Relaxed crystal structures

Cs3MnO4 (Imm2), relaxed in r2SCAN+U:
{"group": "Imm2", "cell": {"a": 6.317, "b": 8.826, "c": 6.727}, "sites": [["Cs", "2a", 0, 0, 0], ["Cs", "4d", 0, 0.2401, 0.5095], ["Mn", "2b", 0, 0.5, 0.9607], ["O", "4c", 0.2829, 0, 0.3119], ["O", "4d", 0, 0.3404, 0.101]]}

Na2Mn5O10 (C2/m), relaxed in r2SCAN+U:
{"group": "C2/m", "cell": {"a": 14.146, "b": 2.862, "c": 9.692, "beta": 102.74}, "sites": [["Na", "4i", 0.2017, 0, 0.2039], ["Mn", "2a", 0, 0, 0], ["Mn", "4i", -0.0225, 0.5, 0.2674], ["Mn", "4i", 0.1607, 0, 0.5055], ["O", "4i", 0.0745, 0.5, 0.1005], ["O", "4i", 0.0777, 0, 0.8583], ["O", "4i", 0.0434, 0, 0.3786], ["O", "4i", 0.1375, 0.5, 0.6182], ["O", "4i", 0.2048, 0.5, 0.398]]}

NaMn2O4 (C2/m), relaxed in r2SCAN+U:
{"group": "C2/m", "cell": {"a": 5.328, "b": 2.89, "c": 9.958, "beta": 100.73}, "sites": [["Na", "2a", 0, 0, 0], ["Mn", "4i", 0.4119, 0, 0.2754], ["O", "4i", 0.7274, 0, 0.162], ["O", "4i", 0.1058, 0, 0.3638]]}

CsMnVO4 (R-3m), relaxed in r2SCAN+U:
{"group": "R-3m", "cell": {"a": 5.95, "c": 27.056}, "sites": [["Cs", "6c", 0, 0, 0.1338], ["Mn", "6c", 0, 0, 0.2723], ["V", "6c", 0, 0, 0.407], ["O", "6c", 0, 0, 0.3448], ["O", "18h", 0.1576, 0.8424, 0.4287]]}

CsMnVO4 (I-4), relaxed in r2SCAN+U:
{"group": "I-4", "cell": {"a": 5.949, "c": 8.168}, "sites": [["V", "2a", 0, 0, 0], ["Mn", "2c", 0, 0.5, 0.25], ["Cs", "2b", 0, 0, 0.5], ["O", "8g", 0.0704, 0.2249, 0.1208]]}

Cs2Mn2V2O9 (R-3m), relaxed in r2SCAN+U:
{"group": "R-3m", "cell": {"a": 6.19, "c": 23.647}, "sites": [["Cs", "6c", 0, 0, 0.3778], ["Mn", "6c", 0, 0, 0.0762], ["V", "6c", 0, 0, 0.2275], ["O", "3a", 0, 0, 0], ["O", "6c", 0, 0, 0.1561], ["O", "18h", 0.148, 0.852, 0.745]]}

Cs2Mn2O(AsO4)2 (R-3m), relaxed in r2SCAN+U:
{"group": "R-3m", "cell": {"a": 6.152, "c": 23.465}, "sites": [["Cs", "6c", 0, 0, 0.3775], ["Mn", "6c", 0, 0, 0.0768], ["As", "6c", 0, 0, 0.228], ["O", "3a", 0, 0, 0], ["O", "6c", 0, 0, 0.1574], ["O", "18h", 0.1449, 0.8551, 0.7426]]}

CsMnSiO4 (R-3m), relaxed in r2SCAN+U:
{"group": "R-3m", "cell": {"a": 5.862, "c": 26.239}, "sites": [["Cs", "6c", 0, 0, 0.2964], ["Mn", "6c", 0, 0, 0.0697], ["Si", "6c", 0, 0, 0.4385], ["O", "3a", 0, 0, 0], ["O", "3b", 0, 0, 0.5], ["O", "18h", 0.1836, 0.8164, 0.0835]]}

CsMnVO4 (P1), relaxed in r2SCAN+U:
{"group": "P1", "cell": {"a": 6.058, "b": 6.038, "c": 9.856, "alpha": 90.37, "beta": 72.17, "gamma": 120.05}, "sites": [["V", "1a", 0, 0, 0], ["V", "1a", 0.0195, 0.5627, 0.4834], ["Mn", "1a", 0.743, 0.9255, 0.3911], ["Mn", "1a", 0.7546, 0.3729, 0.8631], ["Cs", "1a", 0.2835, 0.6499, 0.0603], ["Cs", "1a", 0.4684, 0.289, 0.2896], ["O", "1a", 0.9555, -0.0462, 0.1795], ["O", "1a", 0.965, 0.4538, 0.6545], ["O", "1a", 0.8443, 0.1632, 0.9762], ["O", "1a", 0.8463, 0.6936, 0.9576], ["O", "1a", 0.3451, 0.176, 0.9128], ["O", "1a", 0.87, 0.7369, 0.4783], ["O", "1a", 0.8964, 0.3054, 0.3931], ["O", "1a", 0.3654, 0.7563, 0.3871]]}

CsMnVO4 (R-3m), relaxed in PBE+U:
{"group": "R-3m", "cell": {"a": 6.047, "c": 27.625}, "sites": [["Cs", "6c", 0, 0, 0.1315], ["Mn", "6c", 0, 0, 0.2723], ["V", "6c", 0, 0, 0.4061], ["O", "6c", 0, 0, 0.3449], ["O", "18h", 0.1564, 0.8436, 0.4275]]}
